Relaxed structures: P63/mmc C(0001) on I4/mmm Ba3In2O6(001)

10 cells of C(0001) on 3 of Ba3In2O6(001), with [1-100] along [010]; the film is strained by +2.4% and −1.4% in the plane and +0.2% along its normal. The learned potential PET-MAD placed the film on the substrate, for up to three pairs of terminations. DFT then relaxed up to 6 Å on each side of the interface, with the rest of the substrate held and the rest of the film rigid, and the same atoms of each slab alone.

The interface (Ba27C80In18O54), relaxed in r2SCAN+rVV10:
179
Lattice="4.1927 0 0 0 12.5782 0 0 0 57.6" pbc="T T F"
O 2.092 2.101 6.977
O 2.092 6.294 6.977
O 2.092 10.487 6.977
Ba 0.002 4.19 7.298
Ba 0.002 8.383 7.298
Ba 0.002 12.575 7.298
In 2.096 2.098 9.036
In 2.096 6.29 9.036
In 2.096 10.483 9.036
O 2.096 0.001 9.436
O 4.192 2.096 9.434
O 2.096 4.193 9.436
O 4.192 6.288 9.434
O 2.096 8.386 9.436
O 4.192 10.481 9.434
Ba 4.192 -0.001 11.245
Ba 4.192 4.191 11.245
Ba 4.192 8.384 11.245
O 2.096 0 13.058
O 0 2.096 13.058
O 2.096 4.193 13.058
O 0 6.289 13.058
O 2.096 8.386 13.058
O 0 10.482 13.058
In 2.096 2.096 13.452
In 2.096 6.289 13.452
In 2.096 10.482 13.452
Ba 0 0 15.197
Ba 0 4.193 15.197
Ba 0 8.386 15.197
O 2.096 2.096 15.534
O 2.096 6.289 15.534
O 2.096 10.482 15.534
O 0 0 17.742
O 0 4.193 17.742
O 0 8.386 17.742
Ba 2.096 2.096 18.08
Ba 2.096 6.289 18.08
Ba 2.096 10.482 18.08
In 0 0 19.825
In 0 4.193 19.825
In 0 8.385 19.825
O 2.096 0 20.219
O 0 2.096 20.219
O 2.096 4.193 20.219
O 0 6.289 20.219
O 2.096 8.386 20.219
O 0 10.482 20.219
Ba 2.096 2.096 22.025
Ba 2.096 6.289 22.025
Ba 2.096 10.482 22.025
O 2.096 0 23.831
O 0 2.096 23.831
O 2.096 4.193 23.831
O 0 6.289 23.831
O 2.096 8.386 23.831
O 0 10.482 23.831
In 0 0 24.225
In 0 4.193 24.225
In 0 8.386 24.225
Ba 2.096 2.096 25.969
Ba 2.096 6.289 25.969
Ba 2.096 10.482 25.969
O 0 0 26.307
O 0 4.193 26.307
O 0 8.385 26.307
O 2.096 2.096 28.515
O 2.096 6.289 28.515
O 2.096 10.482 28.515
Ba 0 0 28.853
Ba 0 4.193 28.853
Ba 0 8.386 28.853
In 2.096 2.096 30.597
In 2.096 6.289 30.597
In 2.096 10.482 30.597
O 2.096 0 30.991
O 0 2.096 30.991
O 2.096 4.193 30.991
O 0 6.289 30.991
O 2.096 8.386 30.991
O 0 10.482 30.991
Ba 4.192 4.197 32.8
Ba 4.192 8.385 32.807
Ba 4.192 12.575 32.799
O 4.191 2.096 34.608
O 2.096 4.195 34.619
O 4.191 6.287 34.623
O 2.096 8.386 34.62
O 4.191 10.484 34.623
O 2.095 12.576 34.619
In 2.09 2.096 35.002
In 2.091 6.292 35.021
In 2.091 10.479 35.021
Ba 4.16 0.01 36.738
Ba 4.16 4.182 36.739
Ba 4.154 8.385 36.771
O 2.139 2.097 37.057
O 2.145 6.292 37.079
O 2.145 10.481 37.078
C 1.288 0.848 40.129
C 2.691 0.849 40.13
C 0.595 2.106 40.128
C 3.385 2.107 40.132
C 1.289 3.364 40.127
C 2.692 3.366 40.129
C 0.6 4.623 40.136
C 3.386 4.624 40.135
C 1.29 5.882 40.134
C 2.69 5.879 40.135
C 0.596 7.138 40.129
C 3.385 7.136 40.131
C 1.288 8.396 40.125
C 2.692 8.395 40.126
C 0.592 9.653 40.129
C 3.381 9.655 40.13
C 1.285 10.91 40.136
C 2.685 10.911 40.137
C 0.595 12.168 40.135
C 3.381 12.167 40.134
C 2.816 0.85 43.522
C 0.026 0.852 43.522
C 0.721 2.109 43.518
C 2.124 2.108 43.524
C 0.025 3.366 43.522
C 2.815 3.366 43.523
C 0.72 4.622 43.52
C 2.123 4.624 43.522
C 0.026 5.88 43.522
C 2.816 5.881 43.523
C 0.719 7.138 43.522
C 2.122 7.138 43.523
C 0.027 8.397 43.518
C 2.816 8.396 43.524
C 0.72 9.655 43.524
C 2.124 9.654 43.521
C 0.026 10.913 43.519
C 2.815 10.914 43.524
C 0.718 12.172 43.522
C 2.121 12.171 43.521
C 1.178 0.851 46.885
C 2.582 0.851 46.886
C 0.485 2.109 46.886
C 3.274 2.109 46.885
C 1.178 3.366 46.885
C 2.582 3.366 46.886
C 0.485 4.624 46.886
C 3.274 4.624 46.885
C 1.178 5.882 46.885
C 2.582 5.882 46.886
C 0.485 7.14 46.886
C 3.274 7.14 46.885
C 1.178 8.398 46.885
C 2.582 8.398 46.886
C 0.485 9.655 46.886
C 3.274 9.656 46.885
C 1.178 10.913 46.885
C 2.582 10.913 46.886
C 0.485 12.171 46.886
C 3.274 12.171 46.885
C 2.62 0.84 50.402
C 4.024 0.84 50.402
C 0.523 2.098 50.402
C 1.928 2.098 50.402
C 2.62 3.356 50.402
C 4.024 3.356 50.402
C 0.523 4.614 50.402
C 1.928 4.614 50.402
C 2.62 5.872 50.402
C 4.024 5.872 50.402
C 0.523 7.13 50.402
C 1.928 7.13 50.402
C 2.62 8.387 50.402
C 4.024 8.387 50.402
C 0.523 9.645 50.402
C 1.928 9.645 50.402
C 2.62 10.903 50.402
C 4.024 10.903 50.402
C 0.523 12.161 50.402
C 1.928 12.161 50.402
